Relaxed structures: Ca0.5Pb0.5Zr0.75Sn0.25O3/Ba0.5Sr0.5HfO3 on SrHf0.75Ti0.25O3(001)

Each layer is strained to the substrate's lattice, and an alloy is one ordered cell. In a superlattice, the layers' middles were held while the interfaces relaxed.

Bulk Ca0.5Pb0.5Zr0.75Sn0.25O3, strained in its (001) plane, started from a⁻a⁻c⁻ tilts (Ca0.5Pb0.5Zr0.75Sn0.25O3), relaxed in r2SCAN:
{"group": "P-1", "cell": {"a": 5.716, "b": 5.716, "c": 8.145, "alpha": 90.03, "beta": 90.17, "gamma": 90.0}, "sites": [["Ca", "2i", 0.0383, 0.494, 0.2539], ["O", "2i", 0.0011, 0.0946, 0.7495], ["O", "2i", 0.1975, 0.6966, 0.9502], ["O", "2i", 0.2073, 0.7019, 0.5485], ["O", "2i", 0.2834, 0.22, 0.4568], ["O", "2i", 0.2939, 0.206, 0.0401], ["O", "2i", 0.4593, 0.574, 0.2519], ["Pb", "2i", 0.4777, 0.9906, 0.7489], ["Sn", "1h", 0.5, 0.5, 0.5], ["Zr", "1a", 0, 0, 0], ["Zr", "1b", 0, 0, 0.5], ["Zr", "1e", 0.5, 0.5, 0]]}

Bulk Ba0.5Sr0.5HfO3, strained in its (001) plane, started from a⁻a⁻c⁺ tilts (Ba0.5Sr0.5HfO3), relaxed in r2SCAN:
{"group": "P2_1/m", "cell": {"a": 5.716, "b": 8.404, "c": 5.716, "beta": 90.0}, "sites": [["Ba", "2e", 0.492, 0.25, 0.0081], ["Hf", "2a", 0, 0, 0], ["Hf", "2d", 0.5, 0, 0.5], ["O", "2e", 0.0213, 0.75, 0.0336], ["O", "2e", 0.4659, 0.75, 0.4793], ["O", "4f", 0.2116, 0.0279, 0.2884], ["O", "4f", 0.2829, 0.0003, 0.7829], ["Sr", "2e", 0.008, 0.75, 0.4917]]}

Bulk Ba0.5Sr0.5HfO3, strained in its (001) plane, started from a⁻a⁻c⁻ tilts (Ba0.5Sr0.5HfO3), relaxed in r2SCAN:
{"group": "P4_2/mcm", "cell": {"a": 5.716, "c": 8.426}, "sites": [["Ba", "2d", 0.5, 0.5, 0.25], ["Hf", "4f", 0, 0.5, 0], ["O", "4e", 0, 0.5, 0.25], ["O", "4i", 0.2914, 0.2914, 0], ["O", "4j", 0.2018, 0.2018, 0.5], ["Sr", "2b", 0, 0, 0.25]]}

A superlattice of the two layers (5 Ba, 7 Ca, 11 Hf, 72 O, 6 Pb, 3 Sn, 6 Sr and 10 Zr atoms), relaxed in r2SCAN:
120
Lattice="5.716 0 0 0 5.716 0 0.0159 0.0775 49.6418" pbc="T T T"
Zr 2.888 2.912 -0.004
O 4.04 1.191 0.138
O 4.62 4.001 0.266
O 0.126 0.003 2.111
Ba 2.86 0.009 2.105
O 2.657 2.912 2.113
Sr 0.025 2.815 2.173
O 4.517 1.67 4.143
Hf 2.835 2.858 4.219
O 4.056 4.5 4.172
Hf 0.001 5.703 4.213
O 1.646 1.197 4.258
O 1.136 4.005 4.316
O 5.681 0.033 6.322
Sr 5.688 2.831 6.332
O 2.906 2.852 6.322
Ba 2.856 5.708 6.318
O 4.05 1.192 8.426
O 1.153 1.705 8.426
Hf 2.858 2.858 8.426
O 4.563 4.011 8.426
O 1.666 4.524 8.426
Hf 5.716 5.716 8.426
O 2.858 2.858 10.532
Sr 5.716 2.858 10.532
Ba 2.858 5.716 10.532
O 5.716 5.716 10.532
O 1.666 1.192 12.638
O 4.563 1.705 12.638
Hf 2.858 2.858 12.638
O 1.153 4.011 12.638
O 4.05 4.524 12.638
Hf 5.716 5.716 12.638
O 2.858 2.858 14.745
Sr 5.716 2.858 14.745
Ba 2.858 5.716 14.745
O 5.716 5.716 14.745
O 1.148 1.699 16.836
O 1.666 4.526 16.826
O 4.055 1.2 16.9
Hf 2.848 2.859 16.857
O 4.549 4.014 16.856
Hf 5.717 5.712 16.857
Sr 0.036 2.898 18.905
O 2.73 2.875 18.969
O 0.047 5.618 18.967
Ba 2.858 5.721 18.997
O 4.592 1.731 20.805
Hf 2.871 2.847 21.082
Hf 5.7 5.727 21.085
O 1.146 4.003 21.162
O 3.975 4.567 21.167
O 1.702 1.128 21.266
Ca 2.967 0.119 23.106
O 5.353 0.148 23.125
O 3.157 2.571 23.127
Sr 5.689 2.864 23.075
O 1.757 4.589 24.719
O 1.099 1.76 24.992
Zr 2.849 2.832 25.174
Zr 0.049 5.708 25.174
O 4.607 3.967 25.298
O 3.95 1.07 25.544
Pb 5.699 2.768 27.172
O 2.475 3.134 27.235
O 0.523 5.672 27.222
Ca 2.887 5.534 27.291
O 4.015 1.207 28.875
O 4.463 4.126 28.932
Sn 2.873 2.888 29.267
Zr 5.714 5.742 29.269
O 1.265 1.648 29.581
O 1.711 4.559 29.666
Ca 2.831 0.244 31.277
O 3.282 2.648 31.294
Pb 0.063 3.011 31.288
O 5.189 5.738 31.305
O 1.74 4.616 32.946
O 1.183 1.709 33.025
Zr 2.864 2.888 33.352
Zr 5.722 5.746 33.352
O 4.545 4.067 33.678
O 3.988 1.16 33.757
Pb 5.67 2.766 35.397
O 2.442 3.127 35.403
Ca 2.9 5.533 35.42
O 0.548 5.758 35.392
O 4.02 1.225 37.03
O 4.467 4.137 37.072
Sn 2.867 2.9 37.424
Zr 5.725 5.758 37.424
O 1.266 1.662 37.776
O 1.713 4.574 37.819
Ca 2.833 0.267 39.428
O 3.291 2.673 39.445
Pb 0.063 3.033 39.451
O 5.185 5.757 39.457
O 1.744 4.638 41.084
O 1.194 1.732 41.166
Zr 2.873 2.914 41.493
Zr 0.014 5.77 41.493
O 4.552 4.095 41.823
O 3.997 1.187 41.908
O 2.458 3.16 43.546
O 0.561 5.781 43.531
Pb 5.679 2.793 43.55
Ca 2.916 5.563 43.576
O 4.026 1.243 45.214
O 4.504 4.151 45.24
Sn 2.869 2.936 45.561
Zr 0.05 5.783 45.56
O 1.263 1.714 45.902
O 1.759 4.635 45.944
Ca 2.913 0.311 47.559
O 3.258 2.746 47.577
O 5.27 5.745 47.605
Pb 0.03 3.054 47.664
O 1.775 4.722 49.308
Hf 5.72 0.095 49.633
O 1.186 1.795 49.571
